Relaxed structures from a DFT study of Si on Se's site in free-standing monolayer 1T-PtSe2

They can include metastable forms and reference structures, such as a clean host or a free molecule. Learned potentials proposed many of the starting structures, and made any amorphous part.

A slab (Pt25Se49Si, charge -1, net moment 1 μB), relaxed in HSE06:
75
Lattice="18.4601 0 0 -9.23 15.9869 0 0 0 19" pbc="T T F"
Se 3.857 4.358 8.126
Se 14.603 4.359 8.126
Se 9.23 13.664 8.127
Se 1.839 1.07 8.225
Se 5.547 1.073 8.237
Se 12.913 1.073 8.236
Se 16.621 1.07 8.224
Se 0 4.255 8.224
Se -1.857 7.465 8.237
Se 1.856 7.465 8.237
Se 0 10.658 8.234
Se -5.54 13.844 8.238
Se 5.54 13.844 8.237
Se -1.847 13.856 8.234
Se 1.847 13.856 8.234
Se 9.23 1.076 8.256
Se 7.409 4.268 8.261
Se 11.051 4.269 8.26
Se 5.555 7.48 8.261
Se 9.23 7.461 8.264
Se 12.905 7.48 8.261
Se 7.376 10.634 8.262
Se 11.084 10.634 8.262
Se -3.701 10.653 8.257
Se 3.701 10.653 8.256
Pt 3.689 0.002 9.527
Pt 7.383 -0.001 9.545
Pt 11.077 -0.001 9.544
Pt 14.771 0.002 9.526
Pt 1.86 3.206 9.501
Pt 5.554 3.203 9.539
Pt 12.906 3.203 9.538
Pt 16.599 3.206 9.501
Pt 0 6.392 9.526
Pt 3.705 6.406 9.539
Pt 14.755 6.406 9.539
Pt -1.845 9.592 9.545
Pt 1.845 9.592 9.545
Pt -3.692 12.791 9.545
Pt 0 12.79 9.538
Pt 3.692 12.791 9.545
Pt 7.381 12.773 9.539
Pt 11.079 12.773 9.54
Pt 9.23 15.97 9.502
Pt 9.23 3.196 9.573
Pt 7.388 6.397 9.564
Pt 11.072 6.397 9.564
Pt -5.537 9.593 9.574
Pt 5.537 9.593 9.574
Pt 9.23 9.588 9.565
Si 0 2.131 10.458
Se 3.688 2.144 10.81
Se 14.772 2.144 10.809
Se -1.855 5.32 10.809
Se 1.855 5.32 10.809
Se 5.534 5.327 10.845
Se 12.926 5.326 10.845
Se 0 8.519 10.837
Se -1.841 11.727 10.845
Se 1.841 11.727 10.845
Se 9.23 11.729 10.846
Se -7.397 14.918 10.81
Se -3.698 14.925 10.838
Se 0 14.916 10.845
Se 3.698 14.925 10.837
Se 7.397 14.918 10.81
Se 7.378 2.113 10.873
Se 11.082 2.113 10.872
Se 9.23 5.326 10.873
Se -3.673 8.531 10.873
Se 3.673 8.531 10.873
Se 7.382 8.527 10.874
Se 11.078 8.527 10.874
Se -5.525 11.738 10.874
Se 5.525 11.738 10.873

A slab (Pt25Se49Si, charge -2), relaxed in r2SCAN+rVV10:
75
Lattice="18.4222 0 0 -9.2111 15.9541 0 0 0 19" pbc="T T F"
Se 3.908 4.388 8.077
Se 14.506 4.389 8.077
Se 9.207 13.568 8.079
Se 1.817 1.079 8.225
Se 5.53 1.078 8.229
Se 12.885 1.078 8.229
Se 16.598 1.079 8.225
Se -0.004 4.231 8.225
Se -1.86 7.448 8.229
Se 1.853 7.447 8.229
Se -0.004 10.635 8.219
Se -5.538 13.817 8.229
Se -1.849 13.831 8.219
Se 1.841 13.831 8.219
Se 5.53 13.817 8.229
Se 9.207 1.084 8.253
Se 7.394 4.263 8.266
Se 11.021 4.262 8.266
Se 9.207 7.448 8.272
Se 5.542 7.47 8.266
Se 12.873 7.47 8.266
Se -3.704 10.629 8.253
Se 3.697 10.629 8.253
Se 7.356 10.611 8.267
Se 11.059 10.611 8.266
Pt -0.004 0.042 9.543
Pt 3.673 0.007 9.535
Pt 14.742 0.007 9.535
Pt -1.813 3.174 9.542
Pt 1.805 3.174 9.542
Pt -0.004 6.374 9.535
Pt -0.004 12.766 9.545
Pt 7.362 0.002 9.556
Pt 11.053 0.002 9.556
Pt 5.533 3.199 9.554
Pt 9.207 3.192 9.602
Pt 12.881 3.199 9.554
Pt 3.691 6.39 9.554
Pt 7.367 6.385 9.591
Pt 11.048 6.385 9.591
Pt 14.724 6.39 9.554
Pt -5.529 9.575 9.603
Pt -1.844 9.572 9.556
Pt 1.837 9.572 9.556
Pt 5.522 9.576 9.603
Pt 9.207 9.573 9.591
Pt -3.69 12.769 9.556
Pt 3.682 12.769 9.556
Pt 7.365 12.754 9.555
Pt 11.049 12.754 9.555
Si -0.004 2.13 10.769
Se 3.658 2.143 10.835
Se 14.757 2.143 10.835
Se -1.846 5.294 10.835
Se 1.838 5.294 10.835
Se -7.395 14.906 10.836
Se 7.388 14.906 10.836
Se 7.348 2.101 10.92
Se 11.066 2.101 10.92
Se 5.512 5.314 10.886
Se 9.207 5.316 10.923
Se 12.902 5.314 10.886
Se -3.655 8.511 10.92
Se -0.004 8.505 10.871
Se 3.648 8.511 10.92
Se 7.361 8.514 10.923
Se 11.054 8.513 10.923
Se -5.514 11.731 10.92
Se -1.839 11.706 10.875
Se 1.831 11.706 10.875
Se 5.507 11.731 10.921
Se 9.207 11.714 10.887
Se -3.693 14.896 10.87
Se -0.004 14.885 10.875
Se 3.686 14.896 10.871

A slab (Pt25Se49Si, charge -2, net moment 2 μB), relaxed in r2SCAN+rVV10:
75
Lattice="18.4222 0 0 -9.2111 15.9541 0 0 0 19" pbc="T T F"
Se 14.581 4.346 8.094
Se 3.839 4.352 8.098
Se 9.204 13.643 8.101
Se 1.808 1.081 8.188
Se 5.531 1.078 8.202
Se 9.203 1.076 8.24
Se 12.888 1.082 8.197
Se 16.599 1.073 8.198
Se -0.001 4.236 8.195
Se 7.393 4.256 8.235
Se 11.024 4.262 8.235
Se -1.86 7.444 8.197
Se 1.849 7.448 8.213
Se 9.209 7.446 8.241
Se 5.538 7.467 8.239
Se 12.874 7.467 8.236
Se -3.699 10.638 8.239
Se -0.003 10.637 8.216
Se 3.691 10.634 8.244
Se 7.355 10.616 8.242
Se 11.064 10.614 8.238
Se -5.535 13.819 8.207
Se -1.849 13.832 8.226
Se 1.841 13.83 8.218
Se 5.528 13.822 8.219
Pt 3.687 -0.001 9.522
Pt 7.354 0.007 9.547
Pt 11.066 0.001 9.543
Pt 14.73 0.002 9.526
Pt 1.847 3.195 9.513
Pt 5.538 3.196 9.533
Pt 12.882 3.198 9.531
Pt 16.572 3.196 9.512
Pt -0.005 6.388 9.522
Pt 3.69 6.394 9.537
Pt 14.725 6.392 9.53
Pt -1.838 9.564 9.542
Pt 1.84 9.571 9.55
Pt -3.697 12.77 9.549
Pt 0.001 12.763 9.541
Pt 7.361 12.753 9.541
Pt 11.056 12.752 9.537
Pt 9.211 15.947 9.517
Pt 9.208 3.193 9.574
Pt 7.371 6.381 9.561
Pt 11.047 6.385 9.563
Pt -5.529 9.574 9.575
Pt 5.525 9.573 9.577
Pt 9.212 9.57 9.563
Pt 3.685 12.767 9.552
Si -0.001 2.127 10.488
Se 3.676 2.139 10.825
Se 14.739 2.139 10.825
Se -1.851 5.314 10.824
Se 1.85 5.307 10.832
Se -7.384 14.891 10.83
Se 7.387 14.891 10.838
Se 7.354 2.118 10.896
Se 11.067 2.11 10.888
Se 5.521 5.319 10.865
Se 9.21 5.32 10.898
Se 12.903 5.315 10.865
Se -3.663 8.507 10.889
Se 0.001 8.512 10.867
Se 3.671 8.505 10.902
Se 7.368 8.51 10.894
Se 11.053 8.51 10.899
Se -5.527 11.715 10.901
Se -1.834 11.7 10.867
Se 1.83 11.705 10.876
Se 5.525 11.711 10.906
Se 9.208 11.703 10.868
Se -3.679 14.887 10.874
Se 0.003 14.884 10.865
Se 3.682 14.887 10.872

A slab (Pt25Se49Si, charge +2), relaxed in HSE06:
75
Lattice="18.4601 0 0 -9.23 15.9869 0 0 0 19" pbc="T T F"
Se 16.557 1.033 7.941
Se 1.861 1.075 7.952
Se 0.015 4.267 7.956
Se -1.836 7.414 7.991
Se 12.907 7.433 8.048
Se -3.711 10.646 7.983
Se 11.045 10.658 8.048
Se -5.572 13.885 7.989
Se 9.226 1.072 8.146
Se 12.898 1.053 8.078
Se 11.063 4.247 8.122
Se 14.766 4.218 8.053
Se 0.025 10.652 8.053
Se 3.696 10.651 8.146
Se 7.364 10.655 8.122
Se 5.515 13.84 8.078
Se -1.837 13.879 8.052
Se 1.849 13.857 8.103
Se 9.19 13.877 8.052
Se 5.564 1.131 8.182
Se 1.916 7.449 8.183
Se 9.18 7.432 8.154
Se 7.328 4.258 8.27
Se 5.505 7.414 8.271
Se 3.533 4.172 8.729
Pt 18.423 0.06 9.272
Pt 16.644 3.135 9.273
Pt 14.774 6.355 9.322
Pt -1.865 9.58 9.293
Pt 12.913 9.587 9.324
Pt -3.711 12.778 9.293
Pt 11.045 12.814 9.321
Pt 5.532 15.983 9.347
Si 0.778 2.576 9.397
Pt 12.943 3.186 9.384
Pt -0.015 6.397 9.368
Pt 11.08 6.389 9.407
Pt 1.838 9.607 9.433
Pt 9.227 9.599 9.408
Pt -0.011 12.783 9.368
Pt 3.688 12.795 9.418
Pt 7.385 12.814 9.384
Pt -5.542 15.971 9.366
Pt -1.837 15.971 9.433
Pt 1.849 15.98 9.418
Pt 9.249 3.189 9.477
Pt 7.389 6.397 9.548
Pt 5.541 9.613 9.477
Pt 5.577 3.163 9.66
Pt 3.682 6.445 9.661
Se 14.857 2.123 10.646
Se -1.837 5.245 10.629
Se -3.696 8.5 10.597
Se -0.072 8.524 10.648
Se -5.562 11.732 10.596
Se -1.893 11.696 10.606
Se -3.728 14.859 10.648
Se -7.451 14.971 10.628
Se 7.423 15.004 10.645
Se 11.126 2.129 10.722
Se 12.95 5.328 10.679
Se 11.096 8.538 10.681
Se 1.818 11.741 10.711
Se 9.244 11.749 10.678
Se 5.561 11.768 10.723
Se 0.001 14.887 10.711
Se 3.717 14.935 10.704
Se 7.469 2.076 10.818
Pt 2.391 3.511 10.753
Se 9.281 5.333 10.784
Se 3.687 8.628 10.818
Se 7.413 8.569 10.784
Se 5.586 5.356 10.97
Se 3.964 1.752 11.058
Se 1.654 5.752 11.059

A slab (Pt25Se49Si, charge +1, net moment 1 μB), relaxed in HSE06:
75
Lattice="18.4601 0 0 -9.23 15.9869 0 0 0 19" pbc="T T F"
Se 16.557 1.035 7.952
Se 1.862 1.092 7.987
Se 0.031 4.256 7.995
Se -1.846 7.41 8.008
Se -3.721 10.639 8.001
Se -5.579 13.877 8.005
Se 9.225 1.075 8.146
Se 12.896 1.058 8.084
Se 14.77 4.22 8.076
Se 11.073 4.255 8.138
Se 12.909 7.433 8.082
Se 0.016 10.649 8.054
Se 3.697 10.648 8.147
Se 7.375 10.66 8.139
Se 11.047 10.66 8.081
Se 5.519 13.837 8.085
Se -1.844 13.872 8.053
Se 1.847 13.855 8.1
Se 9.194 13.88 8.074
Se 5.563 1.124 8.176
Se 9.192 7.439 8.178
Se 1.908 7.45 8.179
Se 7.345 4.266 8.257
Se 5.52 7.425 8.258
Se 3.642 4.235 8.518
Pt -0.04 0.081 9.283
Pt -1.803 3.123 9.286
Pt -1.866 9.577 9.305
Pt -3.714 12.778 9.304
Pt 11.044 12.822 9.349
Pt 5.53 15.983 9.349
Pt 12.945 3.183 9.401
Pt 14.78 6.35 9.351
Pt -0.008 6.394 9.375
Pt 11.082 6.388 9.435
Pt 1.836 9.604 9.431
Pt 9.227 9.601 9.435
Pt 12.913 9.587 9.356
Pt -0.013 12.781 9.367
Pt 3.686 12.793 9.417
Pt 7.384 12.818 9.401
Pt -5.54 15.978 9.371
Pt -1.84 15.971 9.429
Pt 1.846 15.979 9.417
Si 0.836 2.605 9.469
Pt 9.248 3.189 9.478
Pt 7.385 6.396 9.55
Pt 5.541 9.612 9.479
Pt 5.573 3.162 9.631
Pt 3.679 6.443 9.633
Se -1.823 5.237 10.643
Se -3.69 8.501 10.622
Se -5.558 11.738 10.621
Se -1.888 11.698 10.614
Se -3.727 14.862 10.649
Se -7.451 14.987 10.64
Se 11.123 2.12 10.73
Se 14.857 2.113 10.656
Se 12.953 5.318 10.704
Se -0.068 8.524 10.65
Se 11.094 8.537 10.712
Se 1.816 11.741 10.708
Se 5.552 11.771 10.731
Se 9.238 11.757 10.703
Se 0.001 14.886 10.708
Se 3.712 14.932 10.704
Se 7.416 15.011 10.654
Se 7.465 2.072 10.813
Pt 2.401 3.517 10.798
Se 9.273 5.324 10.793
Se 3.682 8.626 10.815
Se 7.402 8.566 10.793
Se 5.567 5.345 10.933
Se 3.992 1.774 11.043
Se 1.688 5.767 11.048

A slab (Pt25Se49Si), relaxed in HSE06:
75
Lattice="18.4601 0 0 -9.23 15.9869 0 0 0 19" pbc="T T F"
Se 3.83 4.343 8.134
Se 14.63 4.343 8.134
Se 9.23 13.696 8.134
Se 1.868 1.053 8.179
Se 5.552 1.064 8.238
Se 12.908 1.064 8.237
Se 16.592 1.053 8.179
Se 0 4.288 8.179
Se 7.406 4.264 8.245
Se 11.054 4.264 8.245
Se -1.851 7.474 8.237
Se 1.851 7.474 8.237
Se 5.55 7.479 8.245
Se 9.23 7.461 8.241
Se 12.91 7.479 8.245
Se 7.374 10.638 8.245
Se 11.086 10.638 8.245
Se -5.529 13.844 8.238
Se 5.529 13.844 8.237
Se 9.23 1.064 8.261
Se -3.691 10.659 8.261
Se 0 10.663 8.253
Se 3.691 10.659 8.261
Se -1.842 13.853 8.253
Se 1.842 13.853 8.253
Pt 3.695 -0.002 9.527
Pt 14.765 -0.002 9.527
Pt 1.891 3.223 9.473
Pt 5.558 3.204 9.53
Pt 12.902 3.204 9.53
Pt 16.569 3.223 9.473
Pt 0 6.398 9.527
Pt 3.707 6.409 9.53
Pt 7.389 6.398 9.544
Pt 11.071 6.398 9.544
Pt 14.753 6.409 9.53
Pt 9.23 9.586 9.544
Pt 7.38 12.769 9.53
Pt 11.08 12.769 9.53
Pt 9.23 15.935 9.473
Pt 7.385 -0.001 9.556
Pt 11.075 -0.001 9.556
Pt 9.23 3.197 9.561
Pt -5.538 9.592 9.561
Pt -1.845 9.594 9.556
Pt 1.845 9.593 9.556
Pt 5.538 9.592 9.561
Pt -3.69 12.79 9.556
Pt 0 12.79 9.56
Pt 3.69 12.79 9.556
Si 0 2.132 10.134
Se 3.691 2.152 10.805
Se 14.769 2.152 10.805
Se -1.863 5.318 10.805
Se 1.863 5.318 10.805
Se 5.54 5.331 10.834
Se 12.919 5.331 10.834
Se 0 8.51 10.847
Se 9.23 11.721 10.834
Se -7.402 14.912 10.805
Se -3.706 14.929 10.847
Se 3.706 14.929 10.847
Se 7.402 14.912 10.805
Se 7.378 2.126 10.866
Se 11.082 2.126 10.866
Se 9.23 5.331 10.854
Se -3.684 8.524 10.866
Se 3.684 8.524 10.866
Se 7.386 8.525 10.854
Se 11.074 8.525 10.854
Se -5.536 11.732 10.866
Se -1.846 11.724 10.863
Se 1.846 11.724 10.863
Se 5.536 11.732 10.866
Se 0 14.921 10.863

A slab (Pt25Se49Si, charge -1, net moment 1 μB), relaxed in HSE06:
75
Lattice="18.4601 0 0 -9.23 15.9869 0 0 0 19" pbc="T T F"
Se 3.856 4.358 8.128
Se 14.604 4.358 8.128
Se 9.23 13.666 8.127
Se 1.839 1.07 8.228
Se 5.546 1.073 8.238
Se 12.914 1.073 8.238
Se 16.621 1.07 8.228
Se 0 4.255 8.228
Se -1.856 7.464 8.238
Se 1.856 7.464 8.238
Se 0 10.657 8.233
Se -5.54 13.845 8.238
Se 5.54 13.845 8.238
Se -1.847 13.856 8.233
Se 1.847 13.856 8.233
Se 9.23 1.076 8.255
Se 7.408 4.268 8.26
Se 11.052 4.268 8.26
Se 5.554 7.48 8.26
Se 9.23 7.461 8.262
Se 12.906 7.48 8.26
Se 7.376 10.635 8.26
Se 11.084 10.635 8.26
Se -3.701 10.653 8.255
Se 3.701 10.653 8.255
Pt 3.689 0.002 9.528
Pt 7.383 -0.001 9.544
Pt 11.077 -0.001 9.544
Pt 14.771 0.002 9.528
Pt 1.86 3.206 9.504
Pt 5.554 3.203 9.54
Pt 12.906 3.203 9.539
Pt 16.6 3.206 9.504
Pt 0 6.392 9.528
Pt 3.705 6.406 9.539
Pt 14.755 6.406 9.539
Pt -1.845 9.592 9.544
Pt 1.845 9.592 9.544
Pt -3.692 12.791 9.544
Pt 0 12.79 9.536
Pt 3.692 12.791 9.544
Pt 7.381 12.773 9.539
Pt 11.079 12.773 9.539
Pt 9.23 15.97 9.504
Pt 9.23 3.197 9.573
Pt 7.388 6.397 9.562
Pt 11.072 6.397 9.562
Pt -5.537 9.593 9.572
Pt 5.537 9.593 9.572
Pt 9.23 9.588 9.562
Si 0 2.132 10.462
Se 3.689 2.144 10.812
Se 14.771 2.144 10.812
Se -1.856 5.32 10.812
Se 1.855 5.32 10.812
Se 5.535 5.327 10.845
Se 12.926 5.327 10.845
Se 0 8.52 10.837
Se -1.841 11.727 10.844
Se 1.841 11.727 10.844
Se 9.23 11.728 10.845
Se -7.397 14.917 10.811
Se -3.698 14.924 10.838
Se 0 14.915 10.844
Se 3.698 14.924 10.837
Se 7.397 14.917 10.811
Se 7.378 2.113 10.873
Se 11.082 2.113 10.873
Se 9.23 5.327 10.872
Se -3.673 8.531 10.872
Se 3.673 8.531 10.872
Se 7.382 8.528 10.871
Se 11.078 8.528 10.871
Se -5.524 11.738 10.872
Se 5.524 11.738 10.872

A slab (Pt25Se49Si, charge +2, net moment 2 μB), relaxed in r2SCAN+rVV10:
75
Lattice="18.4222 0 0 -9.2111 15.9541 0 0 0 19" pbc="T T F"
Se 3.799 4.32 8.11
Se 14.623 4.32 8.11
Se 9.211 13.694 8.11
Se 5.528 1.049 8.218
Se 9.211 1.047 8.225
Se 12.895 1.049 8.218
Se 1.861 1.052 8.195
Se 16.561 1.052 8.195
Se 7.384 4.248 8.18
Se 11.039 4.248 8.18
Se 0 4.276 8.195
Se 9.211 7.445 8.163
Se -1.83 7.453 8.218
Se 1.83 7.453 8.218
Se 5.528 7.461 8.18
Se 12.894 7.461 8.18
Se -3.67 10.645 8.225
Se 0 10.642 8.24
Se 3.67 10.644 8.225
Se 7.356 10.626 8.18
Se 11.066 10.626 8.18
Se -5.514 13.833 8.218
Se -1.837 13.824 8.24
Se 1.837 13.824 8.24
Se 5.514 13.833 8.218
Pt 1.899 3.224 9.544
Pt 5.536 3.199 9.514
Pt 9.211 3.186 9.528
Pt 12.886 3.199 9.514
Pt 16.523 3.224 9.544
Pt 3.696 6.386 9.514
Pt 7.372 6.383 9.496
Pt 11.05 6.383 9.495
Pt 14.726 6.386 9.514
Pt -5.523 9.575 9.528
Pt 5.523 9.575 9.528
Pt 9.211 9.569 9.495
Pt 7.371 12.751 9.514
Pt 11.051 12.751 9.514
Pt 9.211 15.888 9.545
Pt 0 6.387 9.559
Pt -1.841 9.574 9.558
Pt 1.84 9.574 9.558
Pt -3.682 12.764 9.558
Pt 0 12.763 9.571
Pt 3.682 12.764 9.558
Pt -5.522 15.951 9.559
Pt -1.842 15.952 9.558
Pt 1.842 15.952 9.558
Pt 5.522 15.951 9.559
Si 0 2.127 10.167
Se 5.539 5.325 10.841
Se 9.211 5.328 10.832
Se 12.883 5.325 10.841
Se 7.378 8.504 10.832
Se 11.044 8.504 10.832
Se 9.211 11.685 10.841
Se 3.699 2.146 10.874
Se 7.363 2.14 10.864
Se 11.059 2.14 10.864
Se 14.723 2.146 10.874
Se -1.866 5.322 10.874
Se 1.866 5.322 10.874
Se -3.693 8.497 10.863
Se 0 8.5 10.885
Se 3.692 8.497 10.864
Se -5.541 11.698 10.864
Se -1.849 11.696 10.89
Se 1.848 11.696 10.89
Se 5.541 11.698 10.864
Se -7.377 14.868 10.875
Se -3.692 14.895 10.885
Se 0 14.898 10.89
Se 3.692 14.895 10.885
Se 7.377 14.868 10.875

A slab (Pt25Se49Si, charge +2, net moment 2 μB), relaxed in rev-vdW-DF2:
75
Lattice="18.5935 0 0 -9.2967 16.1024 0 0 0 19" pbc="T T F"
Se 3.834 4.36 8.11
Se 14.76 4.361 8.11
Se 9.297 13.822 8.11
Se 1.878 1.062 8.191
Se 5.58 1.06 8.215
Se 9.297 1.056 8.222
Se 13.014 1.06 8.215
Se 16.715 1.062 8.191
Se 0 4.316 8.19
Se 7.452 4.288 8.176
Se 11.141 4.288 8.176
Se -1.849 7.523 8.215
Se 1.849 7.522 8.215
Se 5.58 7.53 8.176
Se 9.297 7.514 8.157
Se 13.013 7.53 8.176
Se -3.703 10.744 8.222
Se 0 10.741 8.236
Se 3.703 10.744 8.222
Se 7.425 10.725 8.176
Se 11.168 10.725 8.176
Se -5.566 13.961 8.215
Se -1.854 13.952 8.236
Se 1.854 13.952 8.236
Se 5.566 13.961 8.215
Pt 1.91 3.25 9.543
Pt 5.588 3.229 9.514
Pt 9.297 3.215 9.526
Pt 13.005 3.229 9.514
Pt 16.683 3.25 9.543
Pt 3.731 6.446 9.515
Pt 7.44 6.443 9.493
Pt 11.153 6.443 9.492
Pt 14.863 6.446 9.514
Pt -5.574 9.664 9.526
Pt 5.574 9.664 9.526
Pt 9.297 9.658 9.492
Pt 7.439 12.869 9.515
Pt 11.154 12.869 9.515
Pt 9.297 16.043 9.543
Pt 0 6.445 9.557
Pt -1.857 9.663 9.557
Pt 1.857 9.663 9.557
Pt -3.716 12.883 9.557
Pt 0 12.882 9.569
Pt 3.716 12.883 9.557
Pt -5.574 16.1 9.557
Pt -1.859 16.1 9.557
Pt 1.859 16.1 9.557
Pt 5.574 16.1 9.557
Si 0 2.147 10.204
Se 5.591 5.375 10.842
Se 9.297 5.377 10.831
Se 13.002 5.375 10.842
Se 7.446 8.583 10.831
Se 11.148 8.583 10.831
Se 9.297 11.793 10.842
Se 3.734 2.165 10.872
Se 7.433 2.159 10.864
Se 11.161 2.159 10.864
Se 14.86 2.165 10.872
Se -1.883 5.371 10.872
Se 1.883 5.371 10.872
Se -3.726 8.578 10.864
Se 0 8.579 10.885
Se 3.726 8.578 10.864
Se -5.59 11.807 10.864
Se -1.865 11.805 10.89
Se 1.865 11.805 10.89
Se 5.59 11.807 10.864
Se -7.446 15.006 10.873
Se -3.726 15.033 10.885
Se 0 15.036 10.89
Se 3.726 15.033 10.885
Se 7.446 15.006 10.873

A slab (Pt25Se49Si, charge +1, net moment 1 μB), relaxed in rev-vdW-DF2:
75
Lattice="18.5935 0 0 -9.2967 16.1024 0 0 0 19" pbc="T T F"
Se 3.834 4.365 8.116
Se 14.756 4.365 8.115
Se 9.295 13.822 8.117
Se 1.877 1.067 8.186
Se 5.581 1.068 8.216
Se 9.296 1.066 8.227
Se 13.009 1.068 8.216
Se 16.713 1.067 8.186
Se -0.002 4.321 8.184
Se 7.452 4.292 8.197
Se 11.14 4.292 8.197
Se -1.857 7.526 8.215
Se 1.854 7.526 8.216
Se 5.582 7.531 8.197
Se 9.295 7.515 8.185
Se 13.009 7.53 8.196
Se -3.712 10.742 8.226
Se -0.001 10.743 8.231
Se 3.71 10.742 8.227
Se 7.425 10.725 8.199
Se 11.165 10.724 8.198
Se -5.571 13.957 8.216
Se -1.857 13.956 8.231
Se 1.854 13.956 8.232
Se 5.568 13.957 8.217
Pt 3.721 0 9.547
Pt 14.869 0 9.548
Pt 1.898 3.25 9.527
Pt 5.588 3.23 9.523
Pt 9.296 3.22 9.54
Pt 13.003 3.23 9.523
Pt 16.692 3.249 9.528
Pt -0.002 6.449 9.546
Pt 7.44 6.444 9.516
Pt 11.151 6.444 9.515
Pt 3.729 6.451 9.523
Pt 14.862 6.45 9.522
Pt -5.577 9.663 9.539
Pt 5.575 9.664 9.54
Pt 9.296 9.658 9.516
Pt 7.435 12.869 9.525
Pt 11.156 12.869 9.524
Pt 9.295 16.056 9.526
Pt 7.436 0.001 9.554
Pt 11.155 0.001 9.555
Pt -1.86 9.665 9.554
Pt 1.857 9.665 9.555
Pt -3.719 12.884 9.554
Pt -0.001 12.885 9.562
Pt 3.716 12.885 9.555
Si -0.001 2.146 10.221
Se 5.585 5.374 10.85
Se 13.006 5.375 10.85
Se 9.296 11.799 10.849
Se 3.726 2.166 10.858
Se 7.43 2.153 10.873
Se 11.161 2.154 10.873
Se 14.865 2.167 10.859
Se -1.88 5.371 10.859
Se 1.876 5.371 10.859
Se 9.296 5.375 10.851
Se -3.721 8.582 10.872
Se -0.002 8.582 10.878
Se 3.718 8.583 10.874
Se 7.442 8.585 10.851
Se 11.15 8.585 10.85
Se -5.585 11.812 10.873
Se -1.864 11.809 10.885
Se 1.861 11.809 10.885
Se 5.583 11.813 10.874
Se -7.449 15.012 10.858
Se -3.728 15.035 10.878
Se -0.001 15.035 10.885
Se 3.725 15.036 10.879
Se 7.445 15.013 10.858

A slab (Pt25Se49Si), relaxed in rev-vdW-DF2:
75
Lattice="18.5935 0 0 -9.2967 16.1024 0 0 0 19" pbc="T T F"
Se 3.85 4.37 8.115
Se 14.744 4.37 8.114
Se 9.297 13.804 8.115
Se 1.88 1.061 8.176
Se 5.588 1.071 8.217
Se 9.297 1.072 8.233
Se 13.005 1.071 8.217
Se 16.714 1.061 8.176
Se 0 4.318 8.175
Se 7.455 4.293 8.218
Se 11.138 4.293 8.218
Se -1.863 7.525 8.216
Se 1.863 7.525 8.216
Se 5.587 7.53 8.217
Se 9.297 7.514 8.212
Se 13.007 7.53 8.217
Se -3.718 10.736 8.233
Se 0 10.739 8.226
Se 3.718 10.736 8.233
Se 7.428 10.72 8.218
Se 11.165 10.72 8.218
Se -5.571 13.948 8.217
Se 5.571 13.948 8.217
Se -1.856 13.954 8.227
Se 1.856 13.954 8.227
Pt 1.894 3.241 9.506
Pt 5.595 3.225 9.533
Pt 12.999 3.226 9.533
Pt 16.7 3.24 9.505
Pt 0 6.447 9.536
Pt 7.442 6.443 9.538
Pt 11.152 6.444 9.538
Pt 3.732 6.453 9.532
Pt 14.862 6.453 9.532
Pt 9.297 9.656 9.538
Pt 7.433 12.865 9.533
Pt 11.16 12.865 9.533
Pt -5.574 16.1 9.537
Pt 5.573 16.1 9.537
Pt 9.297 16.061 9.506
Pt 7.438 -0.001 9.554
Pt 11.155 -0.001 9.554
Pt 9.297 3.22 9.555
Pt -5.578 9.662 9.554
Pt -1.859 9.663 9.553
Pt 1.859 9.663 9.553
Pt 5.578 9.662 9.555
Pt -3.717 12.882 9.554
Pt 0 12.882 9.557
Pt 3.717 12.882 9.554
Si 0 2.146 10.224
Se 3.723 2.165 10.841
Se 14.871 2.165 10.84
Se -1.877 5.363 10.84
Se 1.877 5.363 10.84
Se -7.45 15.016 10.842
Se 7.45 15.016 10.841
Se 7.431 2.142 10.886
Se 11.162 2.143 10.886
Se 5.582 5.37 10.857
Se 9.297 5.37 10.871
Se 13.011 5.37 10.857
Se -3.712 8.585 10.885
Se 0 8.578 10.872
Se 3.712 8.585 10.885
Se 7.44 8.587 10.871
Se 11.154 8.587 10.871
Se -5.577 11.816 10.886
Se -1.86 11.808 10.883
Se 1.859 11.808 10.883
Se 5.577 11.816 10.886
Se 9.297 11.803 10.858
Se -3.727 15.034 10.873
Se 0 15.029 10.883
Se 3.727 15.034 10.873

A slab (Pt25Se49Si, charge -1, net moment 1 μB), relaxed in rev-vdW-DF2:
75
Lattice="18.5935 0 0 -9.2967 16.1024 0 0 0 19" pbc="T T F"
Se 3.876 4.384 8.105
Se 14.718 4.384 8.105
Se 9.297 13.775 8.107
Se 1.852 1.077 8.21
Se 5.585 1.079 8.216
Se 9.297 1.082 8.232
Se 13.009 1.079 8.216
Se 16.742 1.077 8.21
Se 0 4.286 8.208
Se 7.46 4.297 8.234
Se 11.133 4.297 8.234
Se -1.868 7.518 8.215
Se 1.868 7.518 8.215
Se 5.592 7.533 8.234
Se 9.297 7.515 8.235
Se 13.001 7.533 8.234
Se -3.727 10.731 8.232
Se 0 10.735 8.213
Se 3.727 10.731 8.232
Se 7.429 10.715 8.235
Se 11.165 10.715 8.235
Se -5.58 13.946 8.217
Se 5.58 13.946 8.217
Se -1.86 13.955 8.214
Se 1.86 13.955 8.213
Pt 3.717 0.001 9.533
Pt 7.436 -0.001 9.546
Pt 11.157 -0.001 9.546
Pt 14.876 0.001 9.533
Pt 1.865 3.224 9.522
Pt 5.591 3.225 9.54
Pt 13.003 3.225 9.539
Pt 16.729 3.224 9.522
Pt 0 6.439 9.531
Pt 3.729 6.449 9.539
Pt 14.865 6.45 9.539
Pt -1.858 9.661 9.546
Pt 1.858 9.661 9.546
Pt -3.719 12.883 9.547
Pt 0 12.882 9.541
Pt 3.719 12.883 9.547
Pt 7.435 12.869 9.541
Pt 11.158 12.869 9.541
Pt 9.297 16.096 9.525
Pt 9.297 3.22 9.57
Pt 7.44 6.443 9.558
Pt 11.153 6.443 9.558
Pt -5.578 9.662 9.57
Pt 5.578 9.662 9.57
Pt 9.297 9.658 9.559
Si 0 2.147 10.509
Se 3.715 2.159 10.84
Se 14.878 2.159 10.84
Se -1.868 5.359 10.839
Se 1.868 5.359 10.839
Se -7.449 15.026 10.842
Se 7.449 15.026 10.842
Se 7.43 2.131 10.895
Se 11.164 2.131 10.894
Se 5.575 5.366 10.867
Se 9.297 5.366 10.891
Se 13.019 5.366 10.867
Se -3.701 8.589 10.894
Se 0 8.582 10.864
Se 3.701 8.589 10.894
Se 7.436 8.589 10.891
Se 11.158 8.589 10.891
Se -5.568 11.823 10.895
Se -1.855 11.81 10.87
Se 1.855 11.81 10.87
Se 5.568 11.823 10.895
Se 9.297 11.812 10.869
Se -3.723 15.032 10.865
Se 0 15.024 10.871
Se 3.723 15.032 10.865
